Relaxed structures: Fm-3m Au(111) on Imma MgB7(001)

8 cells of Au(111) on 1 of MgB7(001), with [10-1] along [100]; the film is strained by +3.4% and +2.4% in the plane and −3.8% along its normal. The learned potential PET-MAD placed the film on the substrate, for up to three pairs of terminations. DFT then relaxed up to 6 Å on each side of the interface, with the rest of the substrate held and the rest of the film rigid, and the same atoms of each slab alone.

The interface (40 Au, 112 B and 16 Mg atoms), relaxed in r2SCAN+rVV10:
168
Lattice="5.9545 0 0 0 10.416 0 0 0 40.32" pbc="T T F"
Mg 4.224 2.604 6.78
B 2.976 0.795 7.384
B 2.973 4.412 7.381
B 3.811 5.856 7.549
B 2.132 9.782 7.548
B 3.813 9.765 7.549
B 2.128 5.84 7.55
Mg 0.066 7.788 7.641
B 0.018 1.772 8.012
B 0.018 3.437 8.012
B 4.506 0.82 8.315
B 1.458 0.854 8.295
B 1.456 4.353 8.298
B 4.503 4.387 8.317
B 2.967 6.96 8.622
B 2.97 8.664 8.622
B 2.972 1.749 8.908
B 2.972 3.457 8.908
B 1.463 6.008 9.134
B 4.486 6.025 9.134
B 1.463 9.613 9.13
B 4.486 9.598 9.134
B 5.952 6.729 9.706
B 5.952 8.891 9.7
B 2.047 0.68 10.037
B 3.905 0.677 10.042
B 2.049 4.525 10.039
B 3.904 4.53 10.044
Mg 0.053 2.602 10.158
B 2.976 6.04 10.183
B 2.977 9.583 10.184
Mg 1.499 7.813 10.786
Mg 4.457 7.813 10.793
B 0.001 6.072 11.375
B 0 9.551 11.372
B 0.939 0.661 11.474
B 5.013 0.662 11.472
B 0.94 4.546 11.474
B 5.014 4.545 11.472
Mg 2.977 2.604 11.699
B 2.977 6.684 11.862
B 2.977 8.94 11.862
B 1.471 6.022 12.434
B 4.483 6.022 12.434
B 1.471 9.601 12.434
B 4.483 9.601 12.434
B 0 1.733 12.597
B 0 3.475 12.597
B 0 6.941 12.993
B 0 8.683 12.993
B 1.471 0.815 13.157
B 4.483 0.815 13.157
B 1.471 4.394 13.157
B 4.484 4.394 13.157
B 2.977 1.476 13.729
B 2.977 3.732 13.729
Mg 2.977 7.812 13.892
B 0.927 5.874 14.117
B 5.027 5.874 14.117
B 0.927 9.75 14.117
B 5.027 9.75 14.117
B 0 0.861 14.222
B 0 4.347 14.222
Mg 1.489 2.604 14.818
Mg 4.466 2.604 14.818
B 2.977 0.861 15.415
B 2.977 4.347 15.415
B 2.05 5.874 15.52
B 3.904 5.874 15.52
B 2.05 9.75 15.52
B 3.904 9.75 15.52
Mg 0 7.812 15.745
B 0 1.476 15.908
B 0 3.732 15.908
B 1.506 0.815 16.48
B 4.448 0.815 16.48
B 1.506 4.394 16.48
B 4.448 4.394 16.48
B 2.977 6.941 16.643
B 2.977 8.683 16.643
B 2.977 1.733 17.04
B 2.977 3.475 17.04
B 1.506 6.022 17.203
B 4.448 6.022 17.203
B 1.506 9.601 17.203
B 4.448 9.601 17.203
B 0 6.684 17.775
B 0 8.94 17.775
Mg 0.154 2.605 17.951
B 2.05 0.665 18.168
B 3.907 0.662 18.157
B 2.049 4.543 18.169
B 3.907 4.546 18.158
B 2.974 6.073 18.267
B 2.974 9.55 18.266
Mg 1.47 7.812 18.889
Mg 4.482 7.812 18.896
B 5.953 6.038 19.46
B 5.953 9.588 19.456
B 0.938 0.696 19.602
B 5.02 0.69 19.589
Mg 3.198 2.601 19.601
B 0.938 4.515 19.606
B 5.019 4.52 19.594
B 2.971 6.693 19.949
B 2.971 8.931 19.948
B 1.487 6.012 20.528
B 4.45 6.008 20.517
B 1.488 9.615 20.523
B 4.451 9.618 20.513
B 5.941 1.746 20.733
B 5.941 3.466 20.736
B 5.942 6.945 21.015
B 5.943 8.681 21.012
B 1.498 0.82 21.313
B 4.44 0.843 21.293
B 1.496 4.393 21.32
B 4.439 4.367 21.299
B 3.004 1.7 21.734
B 3.004 3.511 21.735
B 5.056 5.884 22.135
Mg 2.931 7.807 22.056
B 0.854 9.746 22.143
B 5.058 9.744 22.128
B 0.852 5.883 22.15
B 5.907 0.805 22.278
B 5.904 4.405 22.289
Mg 1.27 2.607 22.833
Au 1.521 6.442 24.11
Au 4.39 6.465 24.09
Au 1.535 9.189 24.095
Au 4.393 9.154 24.076
Au 3.086 1.236 24.176
Au 3.061 3.979 24.219
Au 5.88 1.141 24.438
Au 5.866 4.056 24.456
Au 5.849 7.799 26.445
Au 2.872 7.807 26.452
Au 1.408 5.207 26.64
Au 4.34 5.212 26.636
Au 1.382 10.371 26.641
Au 4.329 10.376 26.625
Au 2.834 2.564 26.662
Au 5.821 2.571 26.753
Au 2.858 0.868 28.91
Au 5.835 0.868 28.91
Au 1.369 3.472 28.91
Au 4.347 3.472 28.91
Au 2.858 6.076 28.91
Au 5.835 6.076 28.91
Au 1.369 8.68 28.91
Au 4.347 8.68 28.91
Au 1.37 1.739 31.186
Au 4.348 1.739 31.186
Au 2.859 4.343 31.186
Au 5.836 4.343 31.186
Au 1.37 6.947 31.186
Au 4.348 6.947 31.186
Au 2.859 9.551 31.186
Au 5.836 9.551 31.186
Au 1.373 0.01 33.508
Au 4.35 0.01 33.508
Au 2.861 2.614 33.508
Au 5.839 2.614 33.508
Au 1.373 5.218 33.508
Au 4.35 5.218 33.508
Au 2.861 7.822 33.508
Au 5.839 7.822 33.508

The slab of Imma MgB7(001) alone (112 B and 16 Mg atoms), relaxed in r2SCAN+rVV10:
128
Lattice="5.9545 0 0 0 10.416 0 0 0 30.24" pbc="T T F"
Mg 4.224 2.604 7.077
B 2.976 0.795 7.68
B 2.973 4.412 7.677
B 2.128 5.84 7.847
B 3.811 5.856 7.846
B 2.132 9.782 7.845
B 3.813 9.765 7.846
Mg 0.066 7.788 7.937
B 0.018 1.772 8.308
B 0.018 3.437 8.309
B 4.506 0.82 8.611
B 1.458 0.854 8.591
B 1.456 4.353 8.594
B 4.503 4.387 8.614
B 2.967 6.96 8.918
B 2.97 8.664 8.918
B 2.972 1.749 9.205
B 2.972 3.457 9.204
B 1.463 6.008 9.43
B 4.486 6.025 9.43
B 1.463 9.613 9.427
B 4.486 9.598 9.431
B 5.952 6.729 10.002
B 5.952 8.891 9.997
B 2.047 0.68 10.334
B 3.905 0.677 10.339
B 2.049 4.525 10.335
B 3.904 4.53 10.34
Mg 0.053 2.602 10.454
B 2.976 6.04 10.479
B 2.977 9.583 10.48
Mg 1.499 7.813 11.082
Mg 4.457 7.813 11.09
B 0.001 6.072 11.672
B 0 9.551 11.668
B 0.939 0.661 11.771
B 5.013 0.662 11.768
B 0.94 4.546 11.77
B 5.014 4.545 11.768
Mg 2.977 2.604 11.995
B 2.977 6.684 12.158
B 2.977 8.94 12.158
B 1.471 6.022 12.73
B 4.483 6.022 12.73
B 1.471 9.601 12.73
B 4.483 9.601 12.73
B 0 1.733 12.894
B 0 3.475 12.894
B 0 6.941 13.29
B 0 8.683 13.29
B 1.471 0.815 13.453
B 4.483 0.815 13.453
B 1.471 4.394 13.453
B 4.484 4.394 13.453
B 2.977 1.476 14.025
B 2.977 3.732 14.025
Mg 2.977 7.812 14.188
B 0.927 5.874 14.414
B 5.027 5.874 14.414
B 0.927 9.75 14.414
B 5.027 9.75 14.414
B 0 0.861 14.519
B 0 4.347 14.519
Mg 1.489 2.604 15.115
Mg 4.466 2.604 15.115
B 2.977 0.861 15.711
B 2.977 4.347 15.711
B 2.05 5.874 15.816
B 3.904 5.874 15.816
B 2.05 9.75 15.816
B 3.904 9.75 15.816
Mg 0 7.812 16.041
B 0 1.476 16.204
B 0 3.732 16.204
B 1.506 0.815 16.776
B 4.448 0.815 16.776
B 1.506 4.394 16.776
B 4.448 4.394 16.776
B 2.977 6.941 16.94
B 2.977 8.683 16.94
B 2.977 1.733 17.336
B 2.977 3.475 17.336
B 1.506 6.022 17.499
B 4.448 6.022 17.499
B 1.506 9.601 17.499
B 4.448 9.601 17.499
B 0 6.684 18.072
B 0 8.94 18.072
Mg 0.235 2.604 18.255
B 3.909 0.643 18.453
B 2.045 0.653 18.465
B 2.045 4.555 18.465
B 3.908 4.565 18.453
B 2.971 6.08 18.564
B 2.971 9.544 18.564
Mg 1.467 7.812 19.192
Mg 4.463 7.812 19.173
Mg 3.296 2.604 19.814
B 5.947 6.042 19.757
B 5.946 9.582 19.757
B 0.916 0.678 19.883
B 5.026 0.676 19.879
B 0.916 4.529 19.883
B 5.025 4.532 19.879
B 2.964 6.7 20.262
B 2.964 8.924 20.262
B 1.499 6.006 20.831
B 4.43 5.982 20.809
B 1.499 9.617 20.832
B 4.429 9.643 20.809
B 5.915 1.76 20.973
B 5.914 3.447 20.973
B 5.933 6.931 21.351
B 5.932 8.693 21.351
B 1.472 0.872 21.612
B 4.39 0.891 21.601
B 1.472 4.335 21.611
B 4.391 4.317 21.6
B 2.94 1.771 21.893
B 2.941 3.437 21.893
B 0.72 5.738 22.329
Mg 3.627 7.812 22.317
B 0.72 9.885 22.33
B 5.88 0.884 22.549
B 5.881 4.324 22.549
B 5.041 5.795 22.45
B 5.041 9.83 22.45
Mg 1.371 2.604 23.376

The strained slab of Fm-3m Au(111) alone (40 Au atoms), relaxed in r2SCAN+rVV10:
40
Lattice="5.9545 0 0 0 10.416 0 0 0 22.4" pbc="T T F"
Au 1.379 1.696 6.641
Au 4.357 1.696 6.641
Au 2.868 4.3 6.641
Au 5.845 4.3 6.641
Au 1.379 6.904 6.641
Au 4.357 6.904 6.641
Au 2.868 9.508 6.641
Au 5.845 9.508 6.641
Au 2.868 2.575 8.929
Au 5.845 2.575 8.929
Au 1.379 5.179 8.929
Au 4.356 5.179 8.929
Au 2.868 7.783 8.929
Au 5.845 7.783 8.929
Au 1.379 10.387 8.929
Au 4.356 10.387 8.929
Au 2.868 0.863 11.198
Au 5.845 0.863 11.198
Au 1.379 3.467 11.198
Au 4.357 3.467 11.198
Au 2.868 6.071 11.198
Au 5.845 6.071 11.198
Au 1.379 8.675 11.198
Au 4.357 8.675 11.198
Au 1.381 1.734 13.475
Au 4.358 1.734 13.475
Au 2.869 4.338 13.475
Au 5.846 4.338 13.475
Au 1.381 6.942 13.475
Au 4.358 6.942 13.475
Au 2.869 9.546 13.475
Au 5.846 9.546 13.475
Au 1.383 0.006 15.797
Au 4.36 0.006 15.797
Au 2.872 2.61 15.797
Au 5.849 2.61 15.797
Au 1.383 5.214 15.797
Au 4.36 5.214 15.797
Au 2.872 7.818 15.797
Au 5.849 7.818 15.797
